Relaxed structures from a DFT study of an O vacancy holding one H in amorphous In-Zn oxide (In:Zn = 1:3)

They can include metastable forms and reference structures, such as a clean host or a free molecule. Learned potentials proposed many of the starting structures, and made any amorphous part.

A periodic cell (HIn18O80Zn54, charge +1), relaxed in r2SCAN:
153
Lattice="12.4215 0 0 0 12.4215 0 0 0 12.4215" pbc="T T T"
In 9.281 1.101 0.059
Zn 7.367 4.18 0.113
O 3.256 7.223 0.174
Zn 4.801 11.144 0.224
O 10.511 6.57 0.334
Zn 1.352 6.906 0.386
In 3.848 5.073 0.55
O 5.963 0.343 0.643
Zn 0.955 2.521 0.628
Zn 10.545 4.534 0.6
O 1.663 4.721 0.58
O 0.971 10.261 0.576
O 10.263 11.774 0.565
O 0.143 0.692 0.765
O 5.444 9.274 0.778
In 4.448 1.731 0.963
In 1.899 12.112 1.404
O 7.736 7.06 1.518
O 11.759 3.339 1.619
O 8.783 4.293 1.585
O 8.153 10.682 1.561
O 2.514 1.756 1.653
O 5.017 3.59 1.666
Zn 11.156 7.484 1.863
Zn 6.241 5.884 1.967
In 4.069 8.234 1.965
O 8.737 1.21 2.093
In 7.159 8.983 2.102
O 3.802 11.395 2.121
Zn 7.234 12.34 2.123
O 0.619 6.871 2.189
Zn 11.581 1.259 2.317
Zn 10.019 10.939 2.303
O 4.382 6.206 2.422
Zn 0.573 9.609 2.376
In 0.605 4.781 2.527
O 11.088 9.304 2.585
Zn 8.817 5.905 2.784
Zn 8.464 2.941 2.942
O 2.36 8.759 3.031
O 1.203 11.267 3.306
Zn 5.056 3.084 3.479
O 2.373 4.239 3.506
O 10.428 6.581 3.455
O 10.792 12.265 3.534
Zn 2.183 2.26 3.585
O 5.611 8.638 3.583
Zn 4.559 12.37 3.651
O 7.151 5.736 3.841
O 8.29 8.842 3.843
Zn 2.893 10.441 3.798
O 0.36 1.714 3.895
O 6.471 11.983 3.895
O 6.874 2.523 4.022
Zn 3.84 5.545 4.134
O 3.913 1.639 4.176
Zn 1.438 7.492 4.168
Zn 9.377 0.732 4.377
In 10.188 8.54 4.486
Zn 0.139 12.282 4.549
O 9.623 2.714 4.611
O 12.334 4.678 4.567
Zn 11.584 2.906 4.834
Zn 5.984 10.225 4.766
Zn 6.797 4.263 5.006
In 7.162 7.537 5.047
O 4.83 4.227 5.11
O 12.261 8.067 5.094
O 4.171 10.968 5.096
Zn 11.234 6.14 5.224
Zn 6.665 0.987 5.274
Zn 1.708 4.592 5.399
O 2.585 6.47 5.424
O 9.209 6.99 5.901
Zn 4.023 2.623 5.979
O 10.362 9.935 6.033
O 8.437 0.424 6.054
H 1.998 9.463 6.124
O 7.092 9.548 6.237
O 2.228 3.074 6.355
In 0.01 9.704 6.404
O 0.337 11.781 6.385
O 5.702 6.874 6.538
Zn 3.333 10.306 6.673
O 5.413 1.484 6.758
O 11.261 2.436 6.762
In 9.18 2.741 6.761
O 7.372 3.821 6.778
Zn 3.729 7.327 6.88
In 8.738 10.844 6.931
O 11.752 5.902 7.098
Zn 11.59 0.607 7.359
Zn 6.507 5.423 7.579
O 4.445 9.049 7.731
Zn 1.075 6.019 7.812
Zn 11.668 4.014 7.871
In 9.652 6.449 7.859
In 6.447 8.449 8.031
Zn 1.747 2.554 8.119
Zn 4.389 0.552 8.243
In 6.543 2.437 8.303
O 9.804 4.373 8.293
O 3.183 11.489 8.257
O 10.236 11.852 8.265
O 2.473 7.061 8.44
O 7.638 6.753 8.545
O 0.322 9.722 8.457
Zn 1.287 11.73 8.537
O 0.557 1.124 8.639
O 8.563 2.075 8.711
O 0.921 4.28 8.766
O 7.895 9.958 8.787
O 3.435 2.099 9.009
O 5.899 4.291 9.123
O 6.052 0.644 9.361
O 10.453 7.515 9.425
Zn 4.022 10.061 9.395
Zn 11.32 10.653 9.428
Zn 1.022 8.281 9.495
Zn 9.312 0.492 9.584
Zn 6.88 11.312 9.824
Zn 9.178 8.856 9.947
Zn 4.279 3.63 9.987
O 5.476 7.477 10.044
In 9.439 3.573 10.232
Zn 6.643 5.871 10.341
In 3.445 7.109 10.431
O 2.617 9.106 10.356
O 0.422 11.627 10.477
Zn 12.379 1.194 10.553
O 5.378 10.476 10.701
Zn 3.001 1.307 10.783
O 10.482 1.66 10.779
O 3.234 5.025 10.789
In 1.065 4.526 10.855
Zn 11.162 6.521 10.886
O 0.753 6.822 10.896
O 10.469 9.981 10.967
O 8.184 12.178 11.05
O 11.255 4.498 11.116
O 8.375 5.285 11.09
O 1.376 2.426 11.152
Zn 6.441 1.246 11.252
Zn 1.953 10.6 11.32
O 4.682 2.293 11.412
Zn 6.091 8.754 11.409
O 7.934 2.55 11.641
O 8.033 8.691 11.554
O 3.098 12.116 11.899
Zn 8.881 10.528 12.082
Zn 8.631 6.932 12.213
Zn 11.815 11.115 12.163
O 5.893 5.44 12.358

A periodic cell (HIn18O80Zn54, charge +1), relaxed in HSE06:
153
Lattice="12.4215 0 0 0 12.4215 0 0 0 12.4215" pbc="T T T"
In 9.281 1.085 0.016
Zn 7.396 4.175 0.115
O 3.269 7.214 0.175
Zn 4.796 11.146 0.234
O 10.51 6.58 0.337
Zn 1.368 6.886 0.384
O 10.257 11.766 0.548
O 5.947 0.353 0.645
Zn 0.936 2.512 0.634
Zn 10.546 4.546 0.606
O 1.676 4.728 0.58
In 3.859 5.07 0.551
O 0.961 10.267 0.573
O 0.13 0.69 0.785
O 5.437 9.273 0.791
In 4.424 1.72 0.947
In 1.883 12.111 1.396
O 7.734 7.077 1.524
O 2.504 1.742 1.642
O 11.772 3.366 1.628
O 8.788 4.297 1.604
O 8.147 10.677 1.564
O 4.966 3.565 1.661
Zn 11.158 7.481 1.876
O 8.747 1.219 2.021
Zn 6.248 5.897 1.972
In 4.077 8.22 1.962
In 7.158 8.989 2.111
O 3.783 11.411 2.117
Zn 7.245 12.353 2.115
O 0.615 6.866 2.182
Zn 11.568 1.258 2.33
Zn 10.017 10.95 2.293
O 4.388 6.205 2.416
Zn 0.57 9.613 2.37
In 0.612 4.793 2.527
O 11.085 9.31 2.59
Zn 8.816 5.916 2.788
Zn 8.492 2.901 2.94
O 2.369 8.747 3.014
O 1.202 11.265 3.294
Zn 5.067 3.062 3.47
O 2.361 4.239 3.5
O 10.421 6.599 3.469
O 10.775 12.269 3.545
Zn 2.184 2.261 3.564
O 5.619 8.634 3.571
Zn 4.554 12.361 3.656
O 8.291 8.831 3.846
Zn 2.893 10.434 3.771
O 0.356 1.717 3.902
O 7.158 5.748 3.852
O 6.465 11.987 3.885
O 6.887 2.517 4.015
Zn 3.838 5.54 4.125
O 3.907 1.634 4.17
Zn 1.45 7.514 4.19
Zn 9.421 0.7 4.491
In 10.185 8.545 4.482
Zn 0.15 12.28 4.535
O 9.624 2.686 4.642
O 12.327 4.687 4.562
Zn 11.593 2.914 4.847
Zn 5.987 10.221 4.755
Zn 6.797 4.255 4.991
In 7.172 7.536 5.048
O 4.837 4.221 5.083
O 12.26 8.086 5.096
O 4.166 10.948 5.082
Zn 11.248 6.159 5.237
Zn 6.671 0.981 5.274
Zn 1.703 4.591 5.382
O 2.595 6.468 5.42
O 9.221 6.99 5.913
Zn 4.022 2.631 5.961
O 10.35 9.918 6.039
O 8.404 0.358 6.079
H 1.989 9.462 6.125
O 7.092 9.527 6.23
O 2.239 3.104 6.372
In 12.414 9.708 6.41
O 0.312 11.773 6.373
O 5.713 6.872 6.531
Zn 3.348 10.314 6.675
O 5.415 1.5 6.759
O 11.256 2.452 6.779
In 9.198 2.819 6.781
O 7.379 3.836 6.769
Zn 3.734 7.322 6.883
In 8.73 10.814 6.936
O 11.769 5.91 7.114
Zn 11.585 0.609 7.363
Zn 6.512 5.428 7.588
O 4.458 9.044 7.731
Zn 11.673 4.035 7.884
Zn 1.089 6 7.851
In 9.652 6.464 7.863
In 6.45 8.444 8.014
Zn 1.752 2.557 8.124
Zn 4.397 0.565 8.251
In 6.553 2.44 8.285
O 9.805 4.397 8.306
O 3.195 11.491 8.261
O 10.228 11.849 8.261
O 0.322 9.721 8.449
O 7.635 6.766 8.54
O 2.483 7.06 8.456
Zn 1.294 11.724 8.524
O 0.564 1.114 8.626
O 8.566 2.104 8.688
O 0.92 4.274 8.795
O 7.878 9.954 8.772
O 3.43 2.095 9.018
O 5.9 4.275 9.113
O 6.069 0.661 9.352
O 10.433 7.505 9.431
Zn 4.024 10.048 9.394
Zn 11.319 10.658 9.42
Zn 1.051 8.29 9.489
Zn 9.3 0.513 9.556
Zn 6.872 11.314 9.825
Zn 9.163 8.851 9.949
Zn 4.28 3.626 9.988
O 5.468 7.464 10.062
In 9.439 3.584 10.236
Zn 6.634 5.86 10.35
In 3.449 7.102 10.442
O 2.625 9.102 10.371
Zn 12.374 1.195 10.532
O 0.418 11.627 10.47
O 5.376 10.477 10.702
Zn 2.983 1.315 10.79
O 10.475 1.669 10.759
O 3.239 5.025 10.797
In 1.07 4.525 10.873
Zn 11.171 6.52 10.89
O 0.757 6.81 10.891
O 10.463 9.977 10.95
O 8.187 12.178 11.03
O 11.251 4.495 11.119
O 8.375 5.288 11.089
O 1.357 2.429 11.16
Zn 6.434 1.259 11.251
Zn 1.945 10.604 11.323
O 4.671 2.287 11.412
Zn 6.084 8.758 11.415
O 7.946 2.552 11.615
O 8.025 8.693 11.554
O 3.087 12.117 11.903
Zn 8.878 10.525 12.077
Zn 11.802 11.094 12.147
Zn 8.631 6.939 12.224
O 5.903 5.417 12.381

A periodic cell (In18O81Zn54), relaxed in r2SCAN:
153
Lattice="12.4215 0 0 0 12.4215 0 0 0 12.4215" pbc="T T T"
In 9.263 1.118 0.076
Zn 7.337 4.182 0.137
O 3.245 7.242 0.193
O 10.429 6.577 0.298
Zn 1.324 7.018 0.286
Zn 4.775 11.149 0.263
O 5.955 0.359 0.644
Zn 10.546 4.56 0.619
O 1.676 4.675 0.588
In 3.818 5.094 0.587
O 0.949 10.224 0.612
O 10.247 11.794 0.581
Zn 0.969 2.55 0.668
O 0.145 0.702 0.791
O 5.424 9.251 0.821
In 4.411 1.716 0.968
O 7.713 7.078 1.54
In 1.872 12.066 1.468
O 11.765 3.393 1.648
O 8.764 4.304 1.592
O 8.139 10.693 1.573
O 2.494 1.725 1.683
O 4.981 3.579 1.673
Zn 11.045 7.522 1.824
Zn 6.207 5.924 1.993
O 0.487 6.943 1.961
In 4.019 8.279 2.035
O 8.707 1.229 2.104
In 7.135 9.001 2.13
O 3.788 11.355 2.069
Zn 7.212 12.353 2.127
Zn 11.585 1.302 2.328
Zn 10.018 10.96 2.322
Zn 0.594 9.454 2.405
In 0.608 4.921 2.511
O 4.354 6.231 2.463
O 11.058 9.322 2.595
Zn 8.789 5.906 2.804
Zn 8.445 2.961 2.952
O 2.321 8.688 3.128
O 1.153 11.22 3.334
Zn 5.045 3.062 3.479
O 2.349 4.268 3.501
O 10.399 6.591 3.452
O 10.766 12.311 3.537
Zn 2.174 2.285 3.589
O 5.599 8.643 3.629
Zn 4.466 12.292 3.614
O 0.355 1.721 3.912
O 7.123 5.752 3.863
O 8.266 8.873 3.865
O 6.434 12.002 3.881
O 6.866 2.536 4.039
O 3.905 1.611 4.164
Zn 3.809 5.542 4.166
Zn 2.661 10.344 4.174
Zn 9.342 0.758 4.38
O 12.326 4.692 4.546
In 10.167 8.557 4.493
O 9.607 2.742 4.617
Zn 0.107 12.286 4.553
Zn 1.647 7.776 4.745
Zn 11.568 2.928 4.816
Zn 5.974 10.254 4.775
Zn 6.768 4.273 5.018
O 4.807 4.202 5.113
In 7.137 7.562 5.065
O 12.179 8.042 5.135
O 4.191 11.023 5.129
Zn 11.286 6.181 5.207
Zn 6.616 0.98 5.265
Zn 1.673 4.541 5.399
O 2.627 6.35 5.615
O 9.165 7.032 5.915
O 2.045 9.367 5.932
Zn 4 2.59 5.968
O 10.341 9.992 6.015
O 8.409 0.459 6.061
O 2.195 3.009 6.338
O 7.078 9.593 6.263
In 12.412 9.742 6.417
O 0.312 11.831 6.401
O 5.697 6.913 6.572
O 5.4 1.486 6.777
O 11.251 2.463 6.761
In 9.17 2.763 6.764
O 7.361 3.845 6.791
Zn 3.472 10.386 6.782
In 8.727 10.878 6.939
Zn 3.734 7.402 6.97
O 11.766 5.906 7.101
Zn 11.576 0.64 7.375
Zn 6.5 5.449 7.593
Zn 1.117 6.01 7.792
In 9.656 6.464 7.846
Zn 11.668 4.036 7.877
O 4.495 9.086 7.856
Zn 1.728 2.545 8.124
In 6.482 8.472 8.062
Zn 4.385 0.581 8.286
In 6.535 2.454 8.307
O 9.8 4.392 8.301
O 10.221 11.877 8.285
O 3.174 11.526 8.359
O 2.462 7.094 8.49
O 0.308 9.778 8.48
Zn 1.256 11.73 8.548
O 7.642 6.762 8.566
O 0.536 1.129 8.675
O 8.555 2.099 8.72
O 0.933 4.284 8.765
O 7.904 9.985 8.812
O 3.419 2.125 9.024
O 5.879 4.303 9.129
O 6.058 0.657 9.377
O 10.443 7.534 9.414
Zn 1.036 8.311 9.459
Zn 4.017 10.101 9.495
Zn 11.296 10.68 9.467
Zn 9.299 0.517 9.601
Zn 6.88 11.321 9.86
Zn 4.262 3.644 10.009
Zn 9.174 8.86 9.969
O 5.478 7.475 10.088
In 9.428 3.593 10.244
Zn 6.617 5.868 10.353
O 2.597 9.123 10.402
In 3.445 7.127 10.456
O 0.381 11.641 10.523
Zn 12.362 1.2 10.6
Zn 2.967 1.316 10.793
O 10.463 1.684 10.8
O 3.225 5.045 10.801
O 0.728 6.83 10.839
O 5.391 10.5 10.774
In 1.06 4.537 10.864
Zn 11.142 6.535 10.879
O 10.458 9.975 11.001
O 11.248 4.514 11.117
O 8.335 5.277 11.094
O 8.186 12.19 11.067
O 1.355 2.439 11.173
Zn 6.421 1.263 11.269
O 4.66 2.298 11.421
Zn 1.916 10.623 11.352
Zn 6.069 8.749 11.458
O 8.012 8.704 11.562
O 7.914 2.56 11.654
O 3.065 12.134 11.902
Zn 8.87 10.536 12.104
Zn 8.566 6.931 12.214
Zn 11.803 11.106 12.217
O 5.87 5.45 12.397

A periodic cell (HIn18O80Zn54, charge -1), relaxed in r2SCAN:
153
Lattice="12.4215 0 0 0 12.4215 0 0 0 12.4215" pbc="T T T"
In 9.28 1.058 0.052
Zn 7.332 4.146 0.151
O 3.237 7.316 0.153
Zn 1.294 7.659 0.176
Zn 4.735 11.135 0.243
O 10.383 6.578 0.289
O 0.928 9.774 0.475
O 10.303 11.715 0.502
O 5.903 0.317 0.647
O 1.7 4.543 0.65
Zn 10.518 4.558 0.643
In 3.785 5.157 0.605
Zn 1.028 2.583 0.699
O 0.146 0.763 0.796
O 5.426 9.299 0.816
In 4.469 1.789 0.965
In 1.836 12.083 1.378
O 8.137 10.717 1.547
O 8.743 4.308 1.623
O 7.726 7.1 1.56
O 2.557 1.683 1.676
O 11.752 3.435 1.675
O 5.027 3.628 1.687
O 0.497 7.054 1.836
Zn 11.015 7.535 1.789
O 8.664 1.229 2.032
Zn 6.248 5.896 1.992
In 4.037 8.277 2.022
In 7.146 9.026 2.139
O 3.718 11.333 2.141
Zn 7.189 12.35 2.136
Zn 11.569 1.438 2.311
Zn 10.028 10.985 2.283
O 4.392 6.249 2.427
In 0.649 5.042 2.456
Zn 0.593 9.271 2.487
O 11.034 9.331 2.579
Zn 8.824 5.918 2.826
Zn 8.457 2.926 2.966
O 2.383 8.666 3.212
O 1.087 11.161 3.164
Zn 2.167 2.359 3.546
Zn 5.038 3.107 3.5
O 2.378 4.321 3.473
O 10.447 6.617 3.455
O 10.748 12.376 3.458
O 5.611 8.668 3.621
Zn 4.457 12.377 3.663
Zn 2.785 10.471 3.833
O 0.375 1.746 3.889
O 7.153 5.763 3.864
O 8.304 8.911 3.854
O 6.382 12.008 3.889
O 6.861 2.559 4.048
Zn 3.804 5.605 4.133
O 3.873 1.676 4.188
Zn 0.113 12.279 4.409
Zn 9.409 0.734 4.475
O 12.371 4.702 4.458
In 10.203 8.577 4.506
O 9.628 2.724 4.626
Zn 11.603 2.965 4.823
Zn 5.876 10.258 4.827
Zn 6.752 4.311 5.041
O 4.795 4.255 5.109
In 7.195 7.592 5.055
Zn 1.894 8.186 5.134
O 12.292 8.15 5.089
O 4.08 11.008 5.143
Zn 11.454 6.244 5.157
Zn 6.618 1.007 5.263
Zn 1.689 4.655 5.396
O 2.667 6.446 5.527
O 9.177 7.12 5.917
Zn 3.952 2.667 5.992
O 10.358 10.01 6.032
O 8.382 0.443 6.066
O 0.286 11.885 6.247
O 7.054 9.61 6.253
O 2.165 3.132 6.4
In 0.023 9.816 6.435
O 5.86 6.839 6.56
Zn 3.133 10.073 6.596
O 5.359 1.511 6.748
O 11.26 2.452 6.759
In 9.185 2.787 6.79
O 7.362 3.829 6.793
In 8.712 10.86 6.937
O 11.744 5.785 7.007
Zn 3.923 7.105 6.972
Zn 11.628 0.626 7.353
Zn 6.647 5.437 7.692
O 4.445 8.991 7.707
In 9.746 6.457 7.796
Zn 11.681 4.019 7.878
H 0.661 7.637 7.897
Zn 1.167 6.056 7.962
In 6.463 8.449 8.047
Zn 4.337 0.502 8.188
Zn 1.702 2.587 8.181
O 3.145 11.426 8.191
In 6.491 2.428 8.3
O 9.796 4.382 8.324
O 10.181 11.93 8.254
O 3.015 6.364 8.457
O 0.258 10.025 8.492
O 7.738 6.818 8.598
O 0.536 1.105 8.718
O 8.514 2.109 8.723
Zn 1.301 11.752 8.651
O 7.889 9.964 8.801
O 0.872 4.299 8.868
O 3.413 2.067 9.007
O 5.894 4.275 9.164
O 6.017 0.608 9.328
Zn 3.97 10.003 9.331
O 10.501 7.512 9.402
Zn 0.785 8.302 9.368
Zn 11.21 10.789 9.483
Zn 9.247 0.532 9.582
Zn 6.817 11.277 9.826
Zn 9.12 8.747 9.924
Zn 4.222 3.633 9.98
O 5.484 7.467 10.078
O 2.483 9.023 10.196
In 9.412 3.588 10.259
Zn 6.56 5.843 10.426
In 3.419 7.049 10.378
O 0.34 11.617 10.647
Zn 12.357 1.163 10.711
O 5.289 10.453 10.69
Zn 2.962 1.284 10.8
O 10.444 1.663 10.79
O 3.238 4.974 10.922
Zn 11.148 6.506 10.895
O 0.726 6.854 10.866
O 10.405 9.895 10.94
In 1.057 4.56 10.96
O 8.139 12.164 11.043
O 8.31 5.256 11.11
Zn 6.422 1.213 11.237
O 1.371 2.416 11.18
O 11.226 4.495 11.162
Zn 1.902 10.51 11.27
O 4.661 2.235 11.388
Zn 6.019 8.748 11.442
O 7.972 8.694 11.543
O 7.896 2.524 11.657
O 3.001 12.023 11.896
Zn 8.835 10.503 12.065
Zn 8.524 6.922 12.212
Zn 11.761 10.753 12.195
O 5.878 5.452 12.404

A periodic cell (HIn18O80Zn54, charge -1), relaxed in HSE06:
153
Lattice="12.4215 0 0 0 12.4215 0 0 0 12.4215" pbc="T T T"
In 9.278 1.045 0.02
Zn 7.364 4.143 0.152
O 3.239 7.299 0.157
Zn 1.293 7.634 0.183
O 10.386 6.587 0.298
Zn 4.734 11.141 0.254
O 0.893 9.736 0.453
O 10.296 11.714 0.497
O 1.713 4.538 0.646
Zn 10.524 4.569 0.648
In 3.788 5.148 0.605
O 5.895 0.331 0.652
Zn 1.015 2.58 0.693
O 0.151 0.756 0.817
O 5.413 9.296 0.826
In 4.465 1.792 0.959
In 1.85 12.117 1.385
O 8.749 4.308 1.637
O 7.709 7.105 1.554
O 8.132 10.704 1.552
O 2.563 1.697 1.668
O 11.763 3.445 1.679
O 4.998 3.614 1.694
O 0.499 7.015 1.839
Zn 11.033 7.522 1.815
O 8.669 1.236 1.98
Zn 6.245 5.894 1.995
In 4.041 8.257 2.016
In 7.142 9.022 2.141
O 3.713 11.364 2.141
Zn 7.2 12.353 2.128
Zn 11.573 1.431 2.322
Zn 10.028 10.988 2.279
O 4.389 6.243 2.419
In 0.661 5.024 2.454
Zn 0.59 9.308 2.459
O 11.034 9.332 2.592
Zn 8.812 5.93 2.82
Zn 8.478 2.898 2.965
O 1.098 11.176 3.146
O 2.383 8.669 3.179
Zn 2.172 2.359 3.543
Zn 5.052 3.088 3.503
O 2.373 4.319 3.475
O 10.428 6.625 3.468
O 10.736 12.379 3.468
O 5.614 8.662 3.605
Zn 4.466 12.372 3.679
O 8.304 8.883 3.848
Zn 2.794 10.462 3.807
O 0.376 1.747 3.895
O 7.152 5.768 3.868
O 6.388 12.011 3.883
O 6.876 2.555 4.05
Zn 3.807 5.598 4.13
O 3.873 1.671 4.188
Zn 0.118 12.276 4.4
Zn 9.444 0.72 4.548
O 12.371 4.707 4.455
In 10.197 8.575 4.509
O 9.632 2.71 4.653
Zn 11.615 2.97 4.838
Zn 5.888 10.249 4.81
Zn 6.754 4.306 5.035
O 4.802 4.25 5.095
In 7.205 7.583 5.057
O 12.273 8.146 5.099
Zn 1.869 8.164 5.096
O 4.085 10.989 5.126
Zn 11.452 6.243 5.159
Zn 6.634 1 5.267
Zn 1.692 4.659 5.388
O 2.676 6.45 5.522
O 9.176 7.117 5.926
Zn 3.955 2.674 5.982
O 10.355 9.989 6.043
O 8.365 0.38 6.076
O 7.064 9.59 6.238
O 0.257 11.877 6.238
O 2.173 3.146 6.406
In 0.024 9.811 6.43
O 5.858 6.84 6.55
Zn 3.149 10.093 6.604
O 5.37 1.528 6.753
O 11.254 2.467 6.776
In 9.204 2.856 6.805
O 7.374 3.849 6.79
In 8.714 10.837 6.936
O 11.731 5.785 7.012
Zn 3.919 7.11 6.979
Zn 11.616 0.628 7.354
Zn 6.645 5.449 7.7
O 4.465 8.994 7.714
In 9.743 6.471 7.799
Zn 11.681 4.037 7.896
H 0.598 7.636 7.912
Zn 1.153 6.061 7.996
In 6.47 8.452 8.019
Zn 4.352 0.522 8.202
Zn 1.709 2.593 8.183
O 3.166 11.436 8.203
In 6.508 2.437 8.285
O 9.794 4.403 8.341
O 10.172 11.927 8.253
O 2.994 6.409 8.473
O 0.27 10.029 8.478
O 7.73 6.839 8.583
Zn 1.309 11.75 8.617
O 0.541 1.099 8.7
O 8.521 2.132 8.698
O 7.871 9.969 8.781
O 0.872 4.298 8.886
O 3.407 2.064 9.019
O 5.893 4.262 9.155
O 6.038 0.631 9.323
Zn 3.974 9.996 9.337
O 10.466 7.497 9.416
Zn 0.831 8.32 9.367
Zn 11.22 10.79 9.467
Zn 9.237 0.551 9.561
Zn 6.814 11.282 9.824
Zn 9.101 8.752 9.921
Zn 4.227 3.624 9.987
O 5.474 7.452 10.105
O 2.496 9.024 10.218
In 9.413 3.599 10.265
Zn 6.538 5.825 10.45
In 3.424 7.043 10.394
O 0.338 11.618 10.64
Zn 12.352 1.163 10.676
O 5.293 10.46 10.693
Zn 2.947 1.289 10.812
O 10.437 1.67 10.778
O 3.243 4.972 10.925
Zn 11.155 6.505 10.9
O 0.732 6.834 10.865
O 10.389 9.909 10.915
In 1.064 4.562 10.969
O 8.14 12.168 11.032
O 8.308 5.26 11.108
Zn 6.421 1.223 11.237
O 1.352 2.419 11.178
O 11.222 4.491 11.166
Zn 1.885 10.51 11.291
O 4.651 2.226 11.393
Zn 6.016 8.756 11.444
O 7.967 8.697 11.545
O 7.91 2.527 11.633
O 2.989 12.021 11.909
Zn 8.831 10.504 12.063
Zn 8.532 6.929 12.219
Zn 11.746 10.751 12.172
O 5.879 5.419 12.419
